Relaxed structures: I41md NbP(103) on R-3c InF3(10-14)

3 cells of NbP(103) on 2 of InF3(10-14), with [33-1] along [3-2-1-1]; the film is strained by +1.6% and +1.2% in the plane and −0.9% along its normal. The learned potential PET-MAD placed the film on the substrate, for up to three pairs of terminations. DFT then relaxed up to 6 Å on each side of the interface, with the rest of the substrate held and the rest of the film rigid, and the same atoms of each slab alone.

The interface (84 F, 28 In, 30 Nb and 30 P atoms), relaxed in r2SCAN+rVV10:
172
Lattice="5.0827 7.6715 0 -5.0827 7.6715 0 0 0 44.8" pbc="T T F"
F 1.116 3.408 6.667
F -1.129 7.295 6.705
F 3.954 7.295 6.705
F 1.116 11.08 6.667
In 0.065 2.79 8.172
In -0.064 6.635 8.182
In 0.065 10.462 8.172
In -0.064 14.307 8.182
F -0.81 4.696 8.276
F -4.255 8.529 8.301
F 0.828 8.529 8.301
F -0.81 12.367 8.276
F -3.433 5.92 9.089
F 1.65 5.92 9.089
F -1.642 9.755 9.09
F 3.441 9.755 9.09
F 0.933 3.143 10.026
F -0.924 6.971 10.041
F 4.158 6.971 10.041
F 0.933 10.815 10.026
F -1.752 4.262 11.012
In -2.569 6.166 10.997
In 2.513 6.166 10.997
F -3.332 8.097 11.018
F 1.75 8.097 11.018
In -2.516 10.002 10.994
In 2.567 10.002 10.994
F -1.752 11.933 11.012
F -0.838 1.588 11.939
F 0.838 5.421 11.939
F -0.838 9.259 11.939
F 0.838 13.093 11.939
F 1.673 2.641 12.852
F -1.673 6.476 12.852
F 3.409 6.476 12.852
F 1.673 10.312 12.852
In 0 1.873 13.82
F -0.806 3.791 13.82
In 0 5.709 13.82
F -4.277 7.627 13.82
F 0.805 7.627 13.82
In 0 9.544 13.82
F -0.805 11.462 13.82
In 0 13.38 13.82
F 1.673 4.941 14.788
F -1.673 8.777 14.788
F 3.409 8.777 14.788
F 1.673 12.612 14.788
F 0.868 2.172 15.687
F -0.868 6.008 15.687
F 0.868 9.844 15.687
F -0.868 13.68 15.687
F -1.736 3.323 16.655
In -2.541 5.24 16.655
In 2.541 5.24 16.655
F -3.347 7.158 16.655
F 1.736 7.158 16.655
In -2.541 9.076 16.655
In 2.541 9.076 16.655
F -1.736 10.994 16.655
F 0.868 4.473 17.623
F -0.868 8.308 17.623
F 4.215 8.308 17.623
F 0.868 12.144 17.623
F -1.673 5.54 18.522
F 3.409 5.54 18.522
F -3.409 9.376 18.522
F 1.673 9.376 18.522
In 0 0.936 19.49
F -0.805 2.854 19.49
In 0 4.772 19.49
F -4.277 6.69 19.49
F 0.806 6.69 19.49
In 0 8.608 19.49
F -0.805 10.526 19.49
In 0 12.444 19.49
F 1.673 4.004 20.458
F -1.673 7.84 20.458
F 3.409 7.84 20.458
F 1.673 11.676 20.458
F -4.228 8.928 21.338
F 0.878 8.87 21.347
F -0.816 5.064 21.374
F -0.841 12.746 21.359
F -3.275 6.224 22.036
In -2.53 4.311 22.275
In 2.577 4.282 22.308
F 1.846 6.225 22.33
In -2.564 8.132 22.298
F -1.73 10.045 22.277
F 3.335 10.063 22.295
In 2.535 8.162 22.397
F 0.874 11.302 23.31
F 0.859 3.718 23.355
F -1.082 7.461 23.587
F 4.05 7.729 23.756
F -3.522 8.764 23.999
F 1.371 8.565 24.106
F -1.743 4.463 24.17
F -1.595 12.248 24.155
F -3.949 6.226 24.506
F 0.998 6.063 25.106
In 0.234 12.089 25.115
In 0.045 4.18 25.172
In -0.117 7.825 25.392
In -4.805 7.97 25.407
F -0.765 9.887 25.71
F -1.114 1.92 25.901
F 1.348 2.49 25.968
F -1.658 6.347 26.157
F -0.654 13.877 26.221
F 1.428 9.43 26.689
P 1.403 12.007 27.361
P -1.996 11.942 27.53
P -0.319 4.236 27.599
P -3.714 7.713 27.885
Nb 3.036 10.111 27.9
Nb -0.249 10.209 27.949
P -0.232 7.656 28.003
Nb 1.438 2.55 28.063
P 3.069 7.637 28.077
Nb -1.974 5.957 28.42
Nb -0.321 13.568 28.538
Nb 1.444 5.851 28.587
P -0.302 2.205 29.846
P -1.956 9.889 29.876
P 1.404 9.908 29.861
P -0.319 5.532 30.417
Nb -3.684 8.061 30.428
P 1.419 13.196 30.38
P 3.113 5.523 30.45
Nb -0.274 8.083 30.457
Nb 3.088 8.078 30.485
Nb -1.987 3.698 31.034
Nb 1.396 3.707 31.058
Nb -0.277 11.379 31.056
P -1.987 7.689 32.314
P 1.397 7.682 32.338
P 4.805 7.685 32.323
P -0.29 3.325 32.912
Nb -3.678 5.883 32.934
Nb -0.289 5.883 32.934
Nb 3.099 5.883 32.934
P -1.984 10.996 32.912
P 1.404 10.996 32.912
Nb -3.679 9.169 33.534
Nb -0.29 9.169 33.534
Nb 3.098 9.169 33.534
P -1.984 5.51 34.806
P 1.404 5.51 34.806
P -0.29 13.181 34.806
P -0.291 1.094 35.355
P -1.985 8.766 35.355
P 1.403 8.766 35.355
Nb -0.289 3.68 35.452
Nb -1.983 11.351 35.452
Nb 1.406 11.351 35.452
Nb -3.678 6.952 36.094
Nb -0.29 6.952 36.094
Nb 3.099 6.952 36.094
P -1.982 3.203 37.411
P 1.406 3.203 37.411
P -0.288 10.874 37.411
Nb -0.287 1.468 37.713
Nb -1.982 9.14 37.713
Nb 1.407 9.14 37.713
Nb -0.288 4.854 38.079
Nb 3.1 4.854 38.079
Nb 1.406 12.526 38.079
P -1.981 6.735 38.156
P 1.407 6.735 38.156
P -0.287 14.406 38.156

The strained slab of I41md NbP(103) alone (30 Nb and 30 P atoms), relaxed in r2SCAN+rVV10:
60
Lattice="5.0827 7.6715 0 -5.0827 7.6715 0 0 0 24" pbc="T T F"
P -0.298 4.272 6.628
P -1.992 11.943 6.628
P 1.396 11.943 6.628
P -3.686 7.744 7.131
P -0.298 7.744 7.131
P 3.091 7.744 7.131
Nb 1.396 2.614 7.329
Nb -0.298 10.285 7.329
Nb 3.091 10.285 7.329
Nb -1.992 5.91 7.708
Nb 1.396 5.91 7.708
Nb -0.298 13.582 7.708
P -0.298 2.185 9.111
P -1.992 9.856 9.111
P 1.396 9.856 9.111
P -0.298 5.497 9.599
P 3.091 5.497 9.599
P 1.397 13.169 9.599
Nb -3.686 8.024 9.651
Nb -0.298 8.024 9.651
Nb 3.091 8.024 9.651
Nb -1.992 3.668 10.25
Nb 1.396 3.668 10.25
Nb -0.298 11.339 10.25
P -1.992 7.631 11.527
P 1.397 7.631 11.527
P 4.785 7.631 11.527
P -0.298 3.276 12.112
Nb -3.686 5.834 12.133
Nb -0.297 5.834 12.133
Nb 3.091 5.834 12.133
P -1.992 10.948 12.112
P 1.396 10.948 12.112
Nb -3.687 9.121 12.734
Nb -0.298 9.121 12.734
Nb 3.09 9.121 12.734
P -1.992 5.461 14.006
P 1.396 5.461 14.006
P -0.298 13.133 14.006
P -0.299 1.046 14.555
P -1.993 8.717 14.555
P 1.395 8.717 14.555
Nb -0.297 3.632 14.652
Nb -1.991 11.303 14.652
Nb 1.398 11.303 14.652
Nb -3.686 6.904 15.293
Nb -0.298 6.904 15.293
Nb 3.091 6.904 15.293
P -1.99 3.154 16.611
P 1.398 3.154 16.611
P -0.296 10.826 16.611
Nb -0.295 1.42 16.913
Nb -1.989 9.091 16.913
Nb 1.399 9.091 16.913
Nb -0.297 4.806 17.279
Nb 3.092 4.806 17.279
Nb 1.398 12.477 17.279
P -1.989 6.686 17.355
P 1.399 6.686 17.355
P -0.295 14.358 17.355
